Relaxed structures: AlAs0.8125Sb0.1875/AlAs on AlAs0.8125Sb0.1875(110)

Each layer is strained to the substrate's lattice, and an alloy is one quasirandom cell.

Bulk AlAs, strained in its (110) plane (AlAs), relaxed in r2SCAN+rVV10:
{"group": "Imm2", "cell": {"a": 3.97, "b": 4.072, "c": 5.759}, "sites": [["Al", "2a", 0, 0, 0.2517], ["As", "2b", 0, 0.5, 0.4983]]}

A superlattice of the two layers (64 Al, 58 As and 6 Sb atoms), relaxed in r2SCAN:
128
Lattice="8.1445 0 0 0 11.518 0 0 0 32.1777" pbc="T T T"
As 2.036 4.323 1.01
As 6.108 4.326 0.963
Al 0.003 5.727 1.01
Al 4.069 5.727 1.01
As 2.036 10.083 0.97
As 6.108 10.082 1.005
Al 0.008 11.497 1.033
Al 4.064 11.497 1.033
Al 6.108 2.837 2.907
Al 2.036 8.585 2.904
Al 6.108 8.556 2.935
As 0.021 1.483 2.998
As 4.051 1.483 2.998
Al 2.036 2.926 3.032
As 0.018 7.171 3.001
As 4.054 7.171 3.001
Al -0.001 0.183 5.085
Al 4.073 0.183 5.085
As 2.036 4.325 5.092
Sb 6.108 4.322 5.07
Al 0.096 5.84 5.087
Al 3.976 5.84 5.087
Sb 2.036 10.079 5.067
Sb 6.108 10.079 5.074
Al 2.036 2.914 7.146
As 0.019 1.475 7.18
As 4.053 1.475 7.18
Al 6.108 2.832 7.229
As 0.015 7.177 7.17
As 4.057 7.177 7.17
Al 2.036 8.586 7.229
Al 6.108 8.566 7.217
As 2.036 4.329 9.155
As 6.108 4.333 9.155
Al 0.006 5.719 9.155
Al 4.066 5.719 9.155
As 2.036 10.087 9.155
As 6.108 10.084 9.155
Al 0.015 11.497 9.155
Al 4.058 11.497 9.155
As 0.019 1.476 11.13
As 4.053 1.476 11.13
Al 6.108 2.833 11.081
As 0.015 7.177 11.139
As 4.057 7.177 11.139
Al 2.036 8.587 11.08
Al 6.108 8.567 11.093
Al 2.036 2.915 11.164
Al 0 0.184 13.224
Al 4.073 0.184 13.224
As 2.036 4.325 13.217
Sb 6.108 4.323 13.24
Al 0.097 5.84 13.222
Al 3.976 5.84 13.222
Sb 2.036 10.08 13.242
Sb 6.108 10.08 13.236
As 0.021 1.484 15.311
As 4.051 1.484 15.311
Al 2.036 2.928 15.279
As 0.018 7.172 15.308
As 4.054 7.172 15.308
Al 6.108 2.839 15.402
Al 2.036 8.587 15.406
Al 6.108 8.558 15.374
As 2.036 4.325 17.3
As 6.108 4.328 17.346
Al 0.003 5.73 17.3
Al 4.069 5.73 17.3
As 2.036 10.085 17.339
As 6.108 10.083 17.304
Al 0.007 11.5 17.277
Al 4.065 11.5 17.277
As 4.074 1.435 19.274
As 8.143 1.435 19.274
Al 2.036 2.852 19.276
Al 6.108 2.857 19.308
As 4.074 7.204 19.279
As 8.143 7.204 19.279
Al 2.036 8.621 19.309
Al 6.108 8.63 19.294
As 2.036 4.319 21.261
As 6.108 4.322 21.283
Al 0 5.743 21.267
Al 4.073 5.743 21.267
As 2.036 10.082 21.286
As 6.108 10.083 21.279
Al 0.001 11.501 21.269
Al 4.072 11.501 21.269
As 0 1.444 23.255
As 4.072 1.444 23.255
Al 2.036 2.866 23.254
Al 6.108 2.863 23.263
As 0.001 7.2 23.256
As 4.072 7.2 23.256
Al 2.036 8.621 23.263
Al 6.108 8.621 23.26
As 2.036 4.321 25.243
As 6.108 4.323 25.243
Al 0 5.742 25.243
Al 4.072 5.742 25.243
As 2.036 10.082 25.244
As 6.108 10.082 25.243
Al 0.001 11.503 25.243
Al 4.072 11.503 25.243
As 0 1.443 27.231
As 4.072 1.443 27.231
Al 2.036 2.865 27.233
Al 6.108 2.863 27.224
As 0.001 7.199 27.231
As 4.072 7.199 27.231
Al 2.036 8.621 27.224
Al 6.108 8.621 27.227
As 2.036 4.319 29.226
As 6.108 4.321 29.204
Al 0 5.742 29.221
Al 4.073 5.742 29.221
As 2.036 10.082 29.201
As 6.108 10.082 29.208
Al 0 11.501 29.218
Al 4.072 11.501 29.218
As 4.074 1.433 31.214
As 8.142 1.433 31.214
Al 2.036 2.85 31.21
Al 6.108 2.855 31.179
As 4.074 7.203 31.208
As 8.142 7.203 31.208
Al 2.036 8.618 31.177
Al 6.108 8.628 31.193
